Computed properties of Hf4Zr3Ti3CuRh (R3m)

Hf4Zr3Ti3CuRh was derived from Hf2Ti3Rh (R-3m; itself a constructed crystal) by making a 1 + 1 superlattice of Ti and Zr (0001) planes (on the ordered crystal's own axes), then replacing 50% of the Rh by Cu in an ordered pattern.

The geometry is from r2SCAN (VASP, 500 eV cutoff) under symmetry constraints. Values from PBEsol (VASP), the machine-learned potential PET-OMAD-S and SOGGA (VASP) follow a separate relaxation.

Computing times, on virtual CPUs of a shared AMD EPYC server
Method | k-points | One run
r2SCAN (VASP) | 6×6×6 | not given
r2SCAN (GPAW) | 6×6×6 | 23 min on 8 CPUs
PBEsol (VASP) | 6×6×6 | not given
SOGGA (VASP) | 6×6×6 | not given
PET-OMAD-S | n/a | under 1 s on 1 CPU
One run is the wall time to compute the 12-atom cell from scratch, at fixed geometry with those k-points, plus any analysis of its bands, orbitals and charges, which differs between methods.

A machine-learned potential finds that this structure, once disturbed, distorts and gains at least 6 meV per atom. SOGGA is a GGA for solids, which keeps the gradient expansion to second order. The density of states is a broadened average over interpolated bands, and can be 20% or more from the value at the Fermi level itself.

Property | r2SCAN | PBEsol | PET-OMAD-S | SOGGA
Formation energy (eV/atom) | −0.094 | −0.098 | −0.081 | −0.094
Volume per atom (Å³) | 19.59 | 18.93 | 18.97 | 18.84
Density of states within 0.4 eV of E_F (states/eV per atom) | 1.13 | 1.19 | n/a | 1.18

It has no band gap in r2SCAN, and the states at the Fermi level are mainly Ti d, Hf d and Zr d.

At 0 K, PET-OMAD-S finds it unstable, with imaginary vibration at the zone centre (down to 47i cm⁻¹).

The crystal is trigonal, R3m (No. 160, hexagonal axes), with a = 5.739 Å, c = 24.718 Å. Its sites are Zr 9b (0.1669, 0.3338, 0.0834); Ti 9b (0.0001, 0.5001, 0.2492); Cu 3a (0, 0, 0.9958); Rh 3a (0, 0, 0.5054); Hf 3a (0, 0, 0.6856), 3a (0, 0, 0.1918), 3a (0, 0, 0.8146), 3a (0, 0, 0.3087).